Relaxed structures from a DFT study of Ti at the Σ11 (113)[1-10] symmetric tilt grain boundary in fcc Al

They can include metastable forms and reference structures, such as a clean host or a free molecule. Learned potentials proposed many of the starting structures, and made any amorphous part.

A slab (Al153Ti), relaxed in r2SCAN with the first 21 atoms held:
154
Lattice="9.8863 4.6841 0 0 9.3683 0 0 0 38.39" pbc="T T F"
Al 2.116 4.889 18.475
Al 4.94 4.889 18.475
Al 7.765 4.889 18.475
Al 0.703 9.573 18.475
Al 3.528 9.573 18.475
Al 6.353 9.573 18.475
Al 9.177 9.573 18.475
Al 2.116 2.359 19.804
Al 4.94 2.359 19.804
Al 0.704 7.043 19.804
Al 3.528 7.043 19.804
Al 6.353 7.043 19.804
Al 9.177 7.043 19.804
Al 7.765 11.727 19.804
Al 2.116 4.893 21.148
Al 4.94 4.893 21.148
Al 7.765 4.893 21.148
Al 0.703 9.577 21.148
Al 3.528 9.577 21.148
Al 6.353 9.577 21.148
Al 9.177 9.577 21.148
Al 2.121 2.276 6.483
Al 0.709 6.96 6.482
Al 3.533 6.959 6.483
Al 6.358 6.958 6.486
Al 9.184 6.958 6.484
Al 4.946 11.643 6.483
Al 7.772 11.643 6.482
Al 0.711 4.417 7.556
Al 3.535 4.417 7.556
Al 6.361 4.416 7.556
Al 9.186 4.417 7.555
Al 2.124 9.102 7.556
Al 4.947 9.1 7.556
Al 7.773 9.101 7.555
Al 0.709 1.875 8.877
Al 3.533 1.875 8.877
Al 2.122 6.559 8.877
Al 4.946 6.559 8.877
Al 7.771 6.558 8.877
Al 6.359 11.242 8.876
Al 9.184 11.243 8.877
Al 2.129 4.028 10.022
Al 4.954 4.028 10.021
Al 7.779 4.028 10.021
Al 0.717 8.713 10.021
Al 3.541 8.713 10.022
Al 6.367 8.712 10.021
Al 9.191 8.713 10.022
Al 2.124 1.475 11.275
Al 0.711 6.16 11.275
Al 3.536 6.159 11.273
Al 6.361 6.159 11.275
Al 9.185 6.159 11.275
Al 4.949 10.844 11.274
Al 7.773 10.843 11.274
Al 0.709 3.612 12.463
Al 3.534 3.612 12.462
Al 6.36 3.611 12.462
Al 2.122 8.296 12.463
Al 4.947 8.295 12.462
Al 7.771 8.296 12.463
Al 9.184 12.981 12.462
Al 0.707 1.048 13.685
Al 2.119 5.732 13.685
Al 4.944 5.732 13.685
Al 7.769 5.733 13.686
Al 3.531 10.416 13.687
Al 6.356 10.416 13.686
Al 9.18 10.416 13.685
Al 2.113 3.172 14.893
Al 4.939 3.172 14.893
Al 0.702 7.857 14.892
Al 3.527 7.857 14.89
Al 6.351 7.856 14.892
Al 9.175 7.856 14.893
Al 7.764 12.541 14.892
Al 0.7 5.309 16.09
Al 3.526 5.309 16.089
Al 6.35 5.308 16.089
Al 9.175 5.308 16.088
Al 2.113 9.992 16.089
Al 4.937 9.992 16.089
Al 7.762 9.993 16.09
Al 0.702 2.752 17.331
Al 3.527 2.752 17.333
Al 2.114 7.437 17.332
Al 4.939 7.438 17.331
Al 7.763 7.436 17.332
Al 6.351 12.121 17.332
Al 9.175 12.121 17.331
Al 0.702 2.759 22.277
Al 3.528 2.756 22.275
Al 2.114 7.442 22.281
Al 4.941 7.438 22.278
Al 7.766 7.437 22.279
Al 6.353 12.125 22.278
Al 9.178 12.126 22.28
Al 0.704 5.327 23.535
Al 3.526 5.322 23.535
Al 6.355 5.316 23.537
Al 9.178 5.321 23.537
Al 2.116 10.007 23.535
Al 4.944 10.002 23.535
Al 7.767 10.003 23.535
Al 2.123 3.195 24.697
Al 4.942 3.185 24.703
Al 0.711 7.887 24.722
Al 3.534 7.876 24.71
Al 6.361 7.869 24.704
Al 9.183 7.878 24.699
Al 7.774 12.558 24.711
Al 6.363 10.438 25.949
Al 0.713 1.087 25.962
Al 7.781 5.749 25.954
Al 2.126 5.773 25.955
Al 4.951 5.753 25.952
Al 3.532 10.436 25.95
Al 9.19 10.457 25.955
Al 3.518 3.619 27.128
Al 6.343 3.603 27.126
Al 0.716 3.65 27.115
Al 4.975 8.288 27.123
Al 7.797 8.3 27.127
Al 2.131 8.312 27.151
Al 9.186 12.994 27.151
Al 2.119 1.506 28.403
Al 0.719 6.187 28.421
Al 3.549 6.17 28.393
Al 6.383 6.152 28.376
Al 9.208 6.184 28.403
Al 4.945 10.839 28.375
Al 7.776 10.854 28.399
Al 2.117 4.024 29.539
Al 4.939 4.008 29.529
Al 7.75 3.993 29.518
Al 3.572 8.684 29.515
Al 6.388 8.692 29.53
Al 9.206 8.709 29.541
Al 0.721 8.758 29.553
Al 3.523 1.859 30.817
Ti 0.721 1.96 30.82
Al 5.014 6.548 30.839
Al 7.803 6.545 30.821
Al 6.31 11.233 30.837
Al 2.164 6.624 30.907
Al 9.165 11.309 30.908
Al 3.539 4.418 31.919
Al 6.365 4.386 31.912
Al 0.721 4.523 31.912
Al 9.194 4.49 31.891
Al 4.961 9.069 31.907
Al 7.793 9.101 31.92
Al 2.137 9.175 31.887
